Relaxed structures from a DFT study of gaseous SnO2; name: tin dioxide

They can include metastable forms and fragments. An ion may have rearranged or come apart. Learned potentials proposed many of the starting structures.

The neutral form of SnO2 (2 O and 1 Sn atoms, singlet), relaxed in ωB97X-D3(BJ):
3
pbc="F F F"
Sn 0 0 -0.001
O -1.475 0.477 0.902
O 1.475 -0.477 -0.902

The cation of SnO2 (2 O and 1 Sn atoms, charge +1, doublet), relaxed in ωB97X-D3(BJ):
3
pbc="F F F"
Sn -0.039 0.012 0.025
O -1.498 0.451 0.926
O 1.537 -0.463 -0.951

The anion of SnO2 (2 O and 1 Sn atoms, charge -1, doublet), relaxed in ωB97X-D3(BJ):
3
pbc="F F F"
Sn 0.046 -0.447 0.312
O -1.419 0.673 0.693
O 1.373 -0.226 -1.005
